Relaxed surfaces of Zr5Pt2In4 (Pbam)

Miller indices refer to the conventional cell with roughly a = 17.4 Å, b = 7.7 Å, c = 3.4 Å. A slab's termination, or an adsorbate's site, needn't be the most stable one. Unless it was free, the lattice is the bulk crystal's, which may come from another functional.

A (010) slab (16 In, 8 Pt and 20 Zr atoms), relaxed in r2SCAN with the first 20 atoms held:
44
Lattice="3.4302 0 0 0 17.4913 0 0 0 30.52" pbc="T T F"
Zr 0 8.746 11.846
Pt 1.715 14.093 12.173
In 1.715 6.155 12.359
Zr 0 16.17 12.905
In 1.715 1.203 13.398
Zr 0 3.87 13.749
Zr 0 12.616 13.777
In 1.715 9.949 14.129
Zr 0 7.425 14.622
In 1.715 14.901 15.167
Pt 1.715 5.347 15.353
Zr 0 0 15.68
Pt 1.715 12.144 16.007
In 1.715 2.59 16.193
Zr 0 10.067 16.738
In 1.715 7.542 17.231
Zr 0 4.876 17.583
Zr 0 13.621 17.611
In 1.715 16.288 17.962
Zr 0 1.321 18.455
In 1.715 14.93 7.521
Zr 0 17.438 8.103
In 1.715 2.632 8.451
Pt 1.715 12.166 8.459
Zr 0 10.102 9.148
In 1.715 7.465 9.37
Zr 0 13.596 9.915
Zr 0 4.914 9.965
In 1.715 16.298 10.32
Zr 0 1.36 10.842
In 1.715 11.315 11.405
Pt 1.715 3.401 11.497
In 1.715 11.287 18.938
Pt 1.715 3.378 19.143
Zr 0 8.745 19.54
In 1.715 6.173 19.916
Pt 1.715 14.13 19.936
Zr 0 16.19 20.53
Zr 0 12.445 21.152
In 1.715 1.192 21.262
Zr 0 3.854 21.314
In 1.715 10 22.001
Zr 0 7.345 22.175
Pt 1.715 5.331 22.825

A (010) slab (16 In, 8 Pt and 20 Zr atoms), relaxed in r2SCAN:
44
Lattice="3.4302 0 0 0 17.4913 0 0 0 30.3062" pbc="T T F"
In 1.715 16.336 7.607
Zr 0 13.761 7.864
Zr 0 1.352 8.429
In 1.715 11.264 8.732
Pt 1.715 3.341 9.163
Zr 0 8.8 9.421
In 1.715 6.175 9.505
Pt 1.715 14.108 9.861
Zr 0 16.182 10.45
In 1.715 1.174 10.983
Zr 0 3.98 11.162
Zr 0 12.531 11.383
In 1.715 9.892 11.664
Zr 0 7.33 12.143
In 1.715 14.881 12.747
Pt 1.715 5.351 12.881
Zr 0 17.479 13.264
Pt 1.715 12.114 13.591
In 1.715 2.595 13.713
Zr 0 10.072 14.285
In 1.715 7.554 14.761
Zr 0 4.875 15.116
Zr 0 13.621 15.191
In 1.715 16.3 15.545
Zr 0 1.327 16.021
In 1.715 11.341 16.593
Pt 1.715 3.368 16.715
Zr 0 8.733 17.042
Pt 1.715 14.097 17.425
In 1.715 6.135 17.559
Zr 0 16.076 18.163
In 1.715 1.146 18.642
Zr 0 3.786 18.923
Zr 0 12.725 19.144
In 1.715 9.919 19.323
Zr 0 7.437 19.857
Pt 1.715 5.362 20.445
In 1.715 14.92 20.802
Zr 0 0.054 20.886
Pt 1.715 12.087 21.143
In 1.715 2.518 21.574
Zr 0 10.097 21.877
Zr 0 5.016 22.442
In 1.715 7.59 22.699

A (100) slab (16 In, 8 Pt and 20 Zr atoms), relaxed in r2SCAN:
44
Lattice="3.4302 0 0 0 15.334 0 0 0 32.4913" pbc="T T F"
Zr 0 11.306 8.002
In 1.715 8.908 8.194
In 1.715 1.412 8.564
Zr 0 14.298 8.918
Zr 0 6.552 8.998
In 1.715 4.165 9.789
In 1.715 12.083 10.262
Pt 1.715 7.371 10.88
Pt 1.715 14.926 10.962
Zr 0 9.61 11.171
Zr 0 1.9 11.263
Zr 0 5.621 12.234
Zr 0 13.383 12.519
Pt 1.715 3.457 12.789
Pt 1.715 11.115 12.907
In 1.715 0.51 13.649
In 1.715 8.178 13.598
Zr 0 2.794 14.85
Zr 0 10.409 14.94
In 1.715 5.409 14.987
In 1.715 13.01 15.139
Zr 0 0 16.246
Zr 0 7.667 16.246
In 1.715 2.324 17.353
In 1.715 9.925 17.504
Zr 0 4.925 17.551
Zr 0 12.541 17.642
In 1.715 14.824 18.842
In 1.715 7.156 18.894
Pt 1.715 4.219 19.584
Pt 1.715 11.878 19.703
Zr 0 1.951 19.972
Zr 0 9.713 20.257
Zr 0 13.434 21.228
Zr 0 5.724 21.32
Pt 1.715 0.408 21.529
Pt 1.715 7.964 21.611
In 1.715 3.251 22.23
In 1.715 11.169 22.703
Zr 0 8.782 23.494
Zr 0 1.036 23.573
In 1.715 13.922 23.928
In 1.715 6.426 24.297
Zr 0 4.028 24.49

A (310) slab (24 In, 12 Pt and 30 Zr atoms), relaxed in r2SCAN:
66
Lattice="3.4302 0 0 0 28.8963 0 0 0 29.7404" pbc="T T F"
In 1.715 1.05 7.684
Zr 0 27.317 7.772
In 1.715 21.547 7.997
In 1.715 24.769 8.268
Zr 0 3.509 8.455
In 1.715 5.889 9.524
Zr 0 19.661 9.584
Pt 1.715 27.659 9.745
Pt 1.715 13.718 10.124
Zr 0 15.837 10.063
Zr 0 22.826 10.204
Zr 0 8.267 10.312
Pt 1.715 3.011 10.411
In 1.715 10.824 10.371
Zr 0 0.844 10.609
Pt 1.715 17.905 10.749
Zr 0 25.831 10.895
In 1.715 20.813 11.933
Zr 0 12.984 12.035
Zr 0 4.545 12.09
In 1.715 23.88 12.546
In 1.715 7.204 12.606
In 1.715 15.622 12.602
In 1.715 27.831 12.574
Zr 0 9.756 13.02
Zr 0 18.343 12.951
In 1.715 2.013 13.116
Pt 1.715 4.855 14.262
Zr 0 25.858 14.252
In 1.715 11.908 14.41
Zr 0 22.003 14.457
Pt 1.715 19.84 14.662
Zr 0 0 14.87
Zr 0 14.448 14.87
Pt 1.715 9.057 15.078
Zr 0 6.893 15.283
In 1.715 16.989 15.33
Zr 0 3.038 15.488
Pt 1.715 24.041 15.478
In 1.715 26.883 16.624
Zr 0 19.14 16.721
Zr 0 10.553 16.79
In 1.715 13.274 17.139
In 1.715 21.692 17.134
In 1.715 1.066 17.166
In 1.715 5.016 17.194
Zr 0 15.913 17.705
Zr 0 24.351 17.651
In 1.715 8.083 17.807
Zr 0 3.066 18.846
Pt 1.715 10.991 18.991
Zr 0 28.053 19.132
Pt 1.715 25.885 19.33
In 1.715 18.073 19.369
Zr 0 20.63 19.428
Zr 0 6.07 19.537
Pt 1.715 15.179 19.616
Zr 0 13.059 19.678
Pt 1.715 1.237 19.996
Zr 0 9.236 20.157
In 1.715 23.007 20.216
Zr 0 25.387 21.285
In 1.715 4.127 21.472
In 1.715 7.349 21.743
Zr 0 1.579 21.968
In 1.715 27.846 22.056

A (401) slab (32 In, 16 Pt and 40 Zr atoms), relaxed in r2SCAN with the first 44 atoms held:
88
Lattice="7.667 0 0 0 22.2308 0 0 0 24.7273" pbc="T T F"
Zr 2.775 1.078 10.199
Zr 1.058 12.193 10.199
Pt 0.327 9.5 10.266
Pt 3.507 20.616 10.266
In 2.282 4.122 10.407
In 1.551 15.238 10.407
Zr 1.931 7.279 10.704
Zr 1.903 18.395 10.704
In 3.321 10.136 10.765
In 0.513 21.251 10.765
Zr 0 2.117 11.014
Zr 3.834 13.233 11.014
In 7.154 5.214 11.264
Zr 5.764 8.071 11.325
In 4.346 16.329 11.264
Zr 5.736 19.186 11.325
In 5.385 0.112 11.621
In 6.116 11.227 11.621
Zr 4.892 3.156 11.829
Pt 4.16 5.85 11.762
Zr 6.609 14.272 11.829
Pt 7.34 16.965 11.762
Zr 1.058 10.076 12.898
Zr 2.775 21.192 12.898
Pt 0.327 7.383 12.965
Pt 3.507 18.498 12.965
In 2.282 2.005 13.106
In 1.551 13.121 13.106
Zr 1.931 5.162 13.403
Zr 1.903 16.277 13.403
In 3.321 8.019 13.464
In 0.513 19.134 13.464
Zr 0 0 13.713
Zr 3.834 11.115 13.713
In 7.154 3.097 13.962
Zr 5.764 5.953 14.024
In 4.346 14.212 13.962
Zr 5.736 17.069 14.024
In 6.116 9.11 14.32
In 5.385 20.225 14.32
Zr 4.892 1.039 14.528
Pt 4.16 3.732 14.461
Zr 6.609 12.155 14.528
Pt 7.34 14.848 14.461
Pt 3.447 0.482 7.743
Zr 2.729 3.114 7.692
In 2.298 6.174 7.652
Pt 0.387 11.597 7.743
Zr 1.105 14.229 7.692
In 1.535 17.29 7.652
In 0.438 1.089 7.862
In 3.396 12.205 7.862
Zr 1.991 9.456 8.141
Zr 1.843 20.571 8.141
Zr 0.049 4.262 8.442
In 7.107 7.355 8.389
Zr 3.785 15.378 8.442
In 4.393 18.47 8.389
In 5.464 2.294 8.671
Zr 5.79 10.246 8.677
In 6.037 13.41 8.671
Zr 5.71 21.362 8.677
Pt 4.155 7.976 9.029
Pt 7.346 19.091 9.029
Zr 4.875 5.353 9.143
Zr 6.625 16.468 9.143
Zr 1.042 7.879 15.585
Zr 2.792 18.995 15.585
Pt 0.321 5.257 15.698
Pt 3.512 16.372 15.698
Zr 1.957 2.986 16.051
In 1.631 10.938 16.056
Zr 1.877 14.101 16.051
In 2.203 22.054 16.056
In 3.274 5.878 16.338
Zr 3.882 8.97 16.285
In 0.56 16.993 16.338
Zr 7.618 20.086 16.285
Zr 5.824 3.776 16.587
Zr 5.676 14.892 16.587
In 7.229 1.028 16.865
In 4.271 12.143 16.865
Pt 4.22 1.635 16.984
Zr 6.562 10.119 17.035
Pt 7.28 12.75 16.984
Zr 4.938 21.234 17.035
In 6.132 7.058 17.075
In 5.369 18.174 17.075

A (210) slab (32 In, 16 Pt and 40 Zr atoms), relaxed in r2SCAN:
88
Lattice="3.4302 0 0 0 46.5222 0 0 0 26.5305" pbc="T T F"
Zr 0 4.09 7.8
In 1.715 40.781 7.842
In 1.715 17.383 7.945
In 1.715 6.521 8.305
Pt 1.715 32.681 8.375
In 1.715 29.713 8.475
Pt 1.715 9.377 8.611
Zr 0 34.76 8.696
Zr 0 23.083 8.812
In 1.715 43.852 8.83
Zr 0 11.457 8.947
In 1.715 20.477 8.857
Zr 0 46.409 8.868
Zr 0 38.601 9.002
In 1.715 25.639 9.126
Zr 0 15.253 9.197
In 1.715 2.419 9.611
Pt 1.715 36.646 9.795
Pt 1.715 13.325 10.049
Zr 0 31.588 10.129
Zr 0 8.271 10.342
Zr 0 27.973 10.35
Zr 0 41.551 10.284
Zr 0 18.208 10.363
Zr 0 4.854 10.635
Pt 1.715 23.023 10.826
Pt 1.715 46.363 10.899
In 1.715 34.021 11.169
In 1.715 10.727 11.41
In 1.715 39.216 11.535
Zr 0 21.026 11.63
Zr 0 44.337 11.631
In 1.715 15.926 11.745
Zr 0 24.906 12.006
Zr 0 36.586 12.03
In 1.715 29.937 12.127
Zr 0 1.66 12.276
Zr 0 13.314 12.283
Pt 1.715 27.049 12.268
In 1.715 6.699 12.427
Pt 1.715 3.785 12.528
In 1.715 42.07 12.796
In 1.715 18.772 12.865
Zr 0 32.36 13.14
Zr 0 9.108 13.39
In 1.715 22.696 13.665
In 1.715 45.92 13.734
Pt 1.715 37.683 14.003
In 1.715 34.769 14.103
Zr 0 28.154 14.247
Pt 1.715 14.419 14.263
Zr 0 39.808 14.255
In 1.715 11.531 14.403
Zr 0 4.882 14.501
Zr 0 16.562 14.524
In 1.715 25.542 14.786
Zr 0 20.442 14.9
Zr 0 43.653 14.9
In 1.715 2.252 14.996
In 1.715 30.741 15.12
In 1.715 7.447 15.361
Pt 1.715 41.627 15.632
Pt 1.715 18.445 15.704
Zr 0 36.614 15.896
Zr 0 13.495 16.181
Zr 0 23.26 16.168
Zr 0 33.197 16.189
Zr 0 46.44 16.247
Zr 0 9.88 16.401
Pt 1.715 28.143 16.481
Pt 1.715 4.822 16.735
In 1.715 39.049 16.919
Zr 0 26.215 17.333
In 1.715 15.829 17.405
Zr 0 2.867 17.528
Zr 0 30.011 17.584
Zr 0 18.385 17.718
In 1.715 20.991 17.674
Zr 0 41.581 17.662
In 1.715 44.139 17.701
Zr 0 6.708 17.834
Pt 1.715 32.091 17.919
In 1.715 11.755 18.055
Pt 1.715 8.787 18.155
In 1.715 34.947 18.225
In 1.715 24.085 18.586
In 1.715 0.687 18.688
Zr 0 37.378 18.731

A (120) slab (24 In, 12 Pt and 30 Zr atoms), relaxed in r2SCAN with the first 24 atoms held:
66
Lattice="3.4302 0 0 0 35.813 0 0 0 26.9493" pbc="T T F"
Zr 0 30.643 11.245
In 1.715 2.64 12.006
In 1.715 7.7 11.96
Zr 0 0 12.06
In 1.715 33.173 12.113
In 1.715 28.113 12.159
Zr 0 5.17 12.874
In 1.715 11.784 12.876
Pt 1.715 14.657 13.106
Zr 0 22.094 13.09
Zr 0 25.753 13.181
In 1.715 19.414 13.317
Zr 0 16.843 13.376
Pt 1.715 30.66 13.524
Zr 0 9.364 13.932
Pt 1.715 23.881 14.34
Zr 0 1.884 14.488
In 1.715 35.126 14.547
Zr 0 28.787 14.683
Pt 1.715 4.07 14.757
Zr 0 32.446 14.774
In 1.715 6.943 14.987
Zr 0 13.557 14.989
In 1.715 26.427 15.705
Zr 0 11.888 7.875
In 1.715 9.311 8.142
In 1.715 19.711 8.091
In 1.715 14.516 8.216
Zr 0 17.065 8.362
In 1.715 28.915 9.103
Zr 0 22.062 9.248
In 1.715 0.724 9.358
Zr 0 7.059 9.457
Pt 1.715 31.742 9.504
Zr 0 3.301 9.612
Zr 0 33.922 9.689
Pt 1.715 11.932 9.894
Zr 0 26.608 10.158
Pt 1.715 5.193 10.484
In 1.715 16.416 10.785
Zr 0 18.972 10.794
Zr 0 10.023 10.913
Zr 0 13.794 11.045
Pt 1.715 21.148 11.022
In 1.715 24.121 11.012
In 1.715 21.328 15.688
In 1.715 16.137 15.783
Zr 0 18.745 15.854
In 1.715 10.999 15.96
Zr 0 23.882 16.636
Pt 1.715 33.383 16.697
Zr 0 4.963 16.81
In 1.715 30.553 16.875
Zr 0 8.586 16.954
Zr 0 35.483 17.093
In 1.715 2.284 17.214
Pt 1.715 13.62 17.354
Zr 0 27.991 17.654
Pt 1.715 6.792 17.971
Zr 0 15.533 18.202
Zr 0 20.662 18.178
Zr 0 11.803 18.402
Pt 1.715 22.819 18.385
In 1.715 18.063 18.546
In 1.715 25.67 18.739
In 1.715 9.455 19.321

A (110) slab (16 In, 8 Pt and 20 Zr atoms), relaxed in r2SCAN with the first 17 atoms held:
44
Lattice="3.4302 0 0 0 19.0979 0 0 0 28.1047" pbc="T T F"
In 1.715 7.531 11.405
In 1.715 11.716 11.503
In 1.715 2.578 12.442
Zr 0 5.23 12.798
Zr 0 0 13.012
Zr 0 9.549 13.012
Zr 0 13.868 13.227
In 1.715 16.519 13.583
In 1.715 7.382 14.522
In 1.715 11.567 14.62
Pt 1.715 4.52 14.86
Zr 0 2.324 15.024
Pt 1.715 14.332 15.458
In 1.715 18.912 15.586
Zr 0 9.453 16.084
Zr 0 16.329 16.334
Zr 0 5.847 16.713
In 1.715 4.177 7.529
In 1.715 8.468 7.713
Pt 1.715 1.4 8.009
Zr 0 18.391 8.043
In 1.715 15.769 8.335
Pt 1.715 11.264 8.564
Zr 0 6.269 9.013
Zr 0 13.283 9.318
Zr 0 2.725 9.673
Zr 0 9.686 9.891
In 1.715 0.1 10.483
Pt 1.715 4.781 10.603
Zr 0 16.705 10.943
Pt 1.715 14.584 11.166
Zr 0 12.76 16.974
In 1.715 3.291 17.475
Pt 1.715 7.831 17.537
Zr 0 0.752 17.973
Pt 1.715 17.691 18.171
In 1.715 10.604 18.639
In 1.715 14.842 18.653
Zr 0 8.123 19.552
In 1.715 5.594 19.788
Zr 0 12.722 19.926
Zr 0 3.046 19.954
Zr 0 17.091 20.092
In 1.715 0.515 20.759

A (201) slab (32 In, 16 Pt and 40 Zr atoms), relaxed in r2SCAN with the first 36 atoms held:
88
Lattice="7.667 0 0 0 18.7886 0 0 0 27.4062" pbc="T T F"
In 7.154 3.038 11.456
In 4.346 12.432 11.456
Zr 1.058 8.165 11.624
Zr 2.775 17.559 11.624
Pt 4.16 3.79 11.751
Pt 7.34 13.184 11.751
Zr 0 0 12.106
Zr 3.834 9.394 12.106
Pt 0.327 5.604 12.462
Pt 3.507 14.999 12.462
Zr 4.892 1.23 12.589
Zr 6.609 10.624 12.589
In 3.321 6.356 12.757
In 0.513 15.751 12.757
In 6.116 7.648 13.264
In 5.385 17.042 13.264
Zr 1.931 3.603 13.519
Zr 1.903 12.997 13.519
Zr 5.764 4.539 13.887
Zr 5.736 13.933 13.887
In 2.282 0.494 14.142
In 1.551 9.888 14.142
In 7.154 1.785 14.649
In 4.346 11.18 14.649
Zr 1.058 6.912 14.817
Zr 2.775 16.306 14.817
Pt 4.16 2.537 14.944
Pt 7.34 11.932 14.944
Zr 3.834 8.142 15.3
Zr 0 17.536 15.3
Pt 0.327 4.352 15.656
Pt 3.507 13.746 15.656
Zr 6.609 9.372 15.782
Zr 4.892 18.766 15.782
In 3.321 5.104 15.951
In 0.513 14.498 15.951
In 2.349 2.92 7.827
Zr 5.807 6.943 7.771
In 1.485 12.314 7.827
Zr 5.693 16.337 7.771
In 7.195 4.219 8.26
In 4.305 13.613 8.26
Zr 2.84 0.03 8.613
Pt 4.257 4.992 8.606
Zr 0.993 9.424 8.613
Pt 7.243 14.386 8.606
Zr 0.089 1.303 9.005
Zr 3.744 10.698 9.005
In 3.221 7.608 9.238
In 0.613 17.002 9.238
Pt 0.258 6.852 9.318
Pt 3.575 16.247 9.318
Zr 4.891 2.535 9.426
Zr 6.609 11.93 9.426
In 6.017 8.954 9.999
In 5.484 18.349 9.999
Zr 1.98 4.921 10.242
Zr 1.854 14.315 10.242
Zr 5.703 5.88 10.729
Zr 5.798 15.274 10.729
In 2.303 1.764 10.979
In 1.53 11.158 10.979
In 6.137 6.378 16.427
In 5.364 15.772 16.427
Zr 1.869 2.262 16.677
Zr 1.964 11.656 16.677
Zr 5.813 3.221 17.164
Zr 5.687 12.615 17.164
In 1.65 8.582 17.407
In 2.183 17.976 17.407
Zr 1.058 5.606 17.98
Zr 2.776 15.001 17.98
Pt 4.092 1.289 18.088
Pt 7.409 10.684 18.088
In 7.054 0.534 18.169
In 4.446 9.929 18.169
Zr 3.923 6.838 18.401
Zr 7.578 16.233 18.401
Pt 0.424 3.15 18.8
Zr 6.674 8.112 18.794
Pt 3.41 12.544 18.8
Zr 4.827 17.506 18.794
In 3.362 3.923 19.147
In 0.472 13.317 19.147
Zr 1.974 1.199 19.635
In 6.183 5.222 19.58
Zr 1.86 10.593 19.635
In 5.318 14.616 19.58

A (710) slab (40 In, 20 Pt and 50 Zr atoms), relaxed in r2SCAN:
110
Lattice="3.4302 0 0 0 56.4475 0 0 0 25.9138" pbc="T T F"
In 1.715 14.466 7.436
Zr 0 2.084 7.807
Zr 0 23.005 7.807
In 1.715 50.766 7.849
Zr 0 6.17 7.889
Pt 1.715 36.084 7.907
In 1.715 55.901 7.908
Pt 1.715 8.33 8.027
In 1.715 11.272 8.013
Zr 0 19.945 8.166
In 1.715 28.765 8.207
Zr 0 43.102 8.336
In 1.715 25.446 8.375
Pt 1.715 31.925 8.429
In 1.715 40.523 8.375
Pt 1.715 4.078 8.499
Zr 0 16.789 8.47
In 1.715 45.703 8.523
Zr 0 48.244 8.457
Zr 0 53.294 8.57
Zr 0 34.078 8.688
Zr 0 37.915 8.988
Zr 0 9.472 9.794
Zr 0 13.225 9.824
In 1.715 21.747 9.914
Zr 0 30.509 9.95
Pt 1.715 15.599 10.202
In 1.715 1.568 10.254
In 1.715 18.637 10.336
Zr 0 27.269 10.322
In 1.715 6.716 10.404
Pt 1.715 43.212 10.351
Zr 0 50.496 10.547
Zr 0 4.153 10.747
In 1.715 35.897 10.733
Zr 0 55.489 10.68
Zr 0 24.183 10.815
Pt 1.715 38.95 10.936
Pt 1.715 11.402 11.019
In 1.715 47.919 10.969
In 1.715 32.856 11.094
In 1.715 52.995 11.101
Zr 0 41.174 11.177
Zr 0 45.209 11.435
Zr 0 16.621 12.134
In 1.715 29.098 12.202
Zr 0 20.595 12.324
In 1.715 8.903 12.559
In 1.715 13.959 12.572
Pt 1.715 22.879 12.583
In 1.715 26.01 12.68
Zr 0 37.645 12.654
Pt 1.715 50.533 12.69
Zr 0 1.29 12.77
Zr 0 6.355 12.957
Zr 0 34.579 12.957
Zr 0 11.42 13.144
Pt 1.715 18.624 13.224
In 1.715 43.147 13.234
Zr 0 31.512 13.26
Pt 1.715 46.278 13.331
In 1.715 55.198 13.342
In 1.715 3.807 13.355
Zr 0 48.563 13.59
In 1.715 40.059 13.711
Zr 0 52.537 13.78
Zr 0 23.948 14.479
Zr 0 27.983 14.736
In 1.715 16.162 14.813
In 1.715 36.301 14.82
Pt 1.715 1.308 14.895
In 1.715 21.238 14.945
Pt 1.715 30.208 14.978
Zr 0 44.974 15.098
Zr 0 8.556 15.167
Zr 0 13.669 15.234
In 1.715 33.26 15.18
Zr 0 18.662 15.367
In 1.715 5.994 15.51
Pt 1.715 25.945 15.563
Zr 0 41.888 15.592
In 1.715 50.52 15.578
In 1.715 11.142 15.659
Pt 1.715 53.559 15.711
Zr 0 38.648 15.964
In 1.715 47.41 16
Zr 0 3.237 16.12
Zr 0 55.932 16.09
Zr 0 31.242 16.926
Zr 0 35.08 17.226
Zr 0 15.863 17.343
Pt 1.715 8.631 17.415
In 1.715 23.454 17.391
Zr 0 52.368 17.444
Zr 0 20.913 17.457
In 1.715 28.634 17.538
Pt 1.715 37.232 17.485
In 1.715 43.711 17.539
Zr 0 26.055 17.578
In 1.715 40.393 17.707
Zr 0 49.212 17.748
In 1.715 1.438 17.901
Pt 1.715 4.379 17.886
Zr 0 6.54 18.025
In 1.715 13.256 18.006
Pt 1.715 33.073 18.007
Zr 0 10.626 18.106
In 1.715 18.391 18.065
Zr 0 46.152 18.107
In 1.715 54.692 18.477

A (111) slab (32 In, 16 Pt and 40 Zr atoms), relaxed in r2SCAN with the first 32 atoms held:
88
Lattice="8.3994 0 0 1.4009 17.7694 0 0 0 27.4946" pbc="T T F"
Pt 5.302 14.448 11.476
Pt 0.999 5.516 11.739
In 2.784 1.296 11.795
Zr 3.138 12.833 12.112
Zr 0 0 12.206
Zr 4.9 8.885 12.206
Zr 6.662 4.936 12.3
In 7.016 16.473 12.618
Pt 8.801 12.253 12.674
Pt 4.498 3.322 12.936
In 2.116 9.958 13.042
In 3.732 6.096 13.085
Zr 3.934 16.269 13.089
In 9.568 14.907 13.497
Zr 7.433 9.985 13.555
Zr 1.762 3.67 13.664
Zr 6.637 13.547 13.83
Zr 0.966 7.232 13.94
In 7.231 2.311 13.998
Zr 4.465 0.948 14.406
In 4.668 11.122 14.41
In 6.283 7.26 14.453
Pt 3.901 13.896 14.558
Pt 7.997 4.964 14.821
In 1.383 0.744 14.877
Zr 1.737 12.281 15.194
Zr 3.499 8.333 15.288
Zr 8.399 17.218 15.288
Zr 5.262 4.385 15.383
In 5.616 15.922 15.7
Pt 7.401 11.702 15.756
Pt 3.097 2.77 16.019
Zr 4.44 4.624 7.786
In 1.513 3.375 7.873
Zr 3.564 8.212 8.037
In 4.128 1.65 8.336
In 8.923 8.31 8.344
Zr 7.204 2.167 8.38
In 7.473 12.153 8.352
Pt 6.891 14.886 8.484
Pt 2.377 5.988 8.699
Zr 6.275 9.442 9.2
Zr 4.633 13.423 9.168
In 8.488 17.081 9.176
Zr 1.418 0.66 9.306
Zr 8.094 5.479 9.256
In 3.546 10.582 9.739
Pt 1.912 12.845 9.705
Pt 5.882 3.892 9.878
Zr 5.5 16.718 9.911
In 5.184 6.677 10.013
In 2.607 15.536 10.146
Zr 8.926 10.614 10.467
Zr 3.147 4.139 10.601
Zr 8.136 14.208 10.677
Zr 2.382 7.82 10.862
In 8.603 2.876 10.977
Zr 5.828 1.481 11.276
In 6.112 11.679 11.332
In 7.711 7.827 11.358
In 9.088 9.391 16.136
In 2.288 5.539 16.163
Zr 2.572 15.736 16.218
In 8.196 14.341 16.517
Zr 6.017 9.398 16.633
Zr 0.264 3.01 16.818
Zr 5.253 13.079 16.894
Zr 7.873 6.603 17.028
In 5.793 1.682 17.349
In 3.215 10.54 17.482
Zr 2.9 0.5 17.584
Pt 2.517 13.326 17.617
Pt 6.487 4.373 17.789
In 4.853 6.635 17.755
Zr 8.705 11.739 18.238
Zr 6.982 16.558 18.188
In 8.311 0.137 18.319
Zr 3.766 3.795 18.327
Zr 2.124 7.775 18.295
Pt 6.022 11.23 18.796
Pt 1.508 2.332 19.011
In 0.927 5.064 19.143
Zr 1.196 15.051 19.114
In 7.876 8.908 19.15
In 4.272 15.567 19.158
Zr 4.835 9.006 19.458
In 6.887 13.842 19.621
Zr 3.959 12.594 19.709

A (320) slab (32 In, 16 Pt and 40 Zr atoms), relaxed in r2SCAN with the first 51 atoms held:
88
Lattice="3.4302 0 0 0 41.8669 0 0 0 31.0004" pbc="T T F"
Zr 0 9.496 11.784
Zr 0 24.45 12.138
Zr 0 5.202 12.297
Zr 0 17.244 12.289
Zr 0 35.026 12.305
Zr 0 27.82 12.456
Zr 0 0.907 12.81
Pt 1.715 32.889 12.836
In 1.715 40.101 12.904
In 1.715 14.864 13.264
Zr 0 21 13.363
In 1.715 7.461 13.543
In 1.715 30.124 13.648
Pt 1.715 10.327 13.906
Pt 1.715 23.116 13.891
Zr 0 37.655 13.899
In 1.715 3.319 14.149
In 1.715 25.982 14.254
Zr 0 12.442 14.435
In 1.715 18.579 14.534
In 1.715 35.208 14.893
Pt 1.715 0.554 14.962
Zr 0 32.535 14.987
Zr 0 5.622 15.342
Zr 0 16.199 15.509
Zr 0 28.241 15.5
Zr 0 40.283 15.492
Zr 0 8.993 15.659
Pt 1.715 14.061 16.039
Zr 0 23.947 16.013
In 1.715 21.274 16.107
In 1.715 37.903 16.467
Zr 0 2.173 16.566
In 1.715 30.5 16.746
In 1.715 11.296 16.852
Pt 1.715 4.289 17.094
Zr 0 18.827 17.102
Pt 1.715 33.366 17.109
In 1.715 26.358 17.352
In 1.715 7.154 17.457
Zr 0 35.482 17.638
In 1.715 41.618 17.737
In 1.715 16.381 18.096
Zr 0 13.708 18.191
Pt 1.715 23.593 18.165
Zr 0 28.662 18.545
Zr 0 9.414 18.703
Zr 0 21.456 18.695
Zr 0 39.238 18.712
Zr 0 32.032 18.862
Zr 0 5.119 19.216
Pt 1.715 6.123 7.634
In 1.715 14.173 8.175
Zr 0 8.103 8.26
Zr 0 11.863 9.045
Zr 0 4.851 9.35
In 1.715 17.132 9.492
Pt 1.715 9.811 9.563
Zr 0 19.74 9.855
In 1.715 26.329 10.434
In 1.715 7.084 10.593
Zr 0 14.646 10.682
In 1.715 22.225 10.694
Pt 1.715 29.192 10.856
In 1.715 2.756 10.959
Zr 0 31.238 11.389
In 1.715 37.284 11.362
In 1.715 12.169 11.653
Pt 1.715 19.356 11.817
Pt 1.715 37.115 19.214
In 1.715 2.448 19.343
In 1.715 19.194 19.64
Zr 0 25.237 19.61
In 1.715 11.859 20.042
Pt 1.715 27.288 20.129
In 1.715 34.354 20.187
Zr 0 41.846 20.316
In 1.715 7.53 20.407
In 1.715 30.047 20.886
Zr 0 36.824 21.209
Pt 1.715 4.798 21.435
In 1.715 39.379 21.527
Zr 0 9.762 21.65
Zr 0 32.401 21.741
Zr 0 2.745 21.95
Zr 0 6.508 22.739
In 1.715 0.439 22.833
Pt 1.715 8.487 23.365
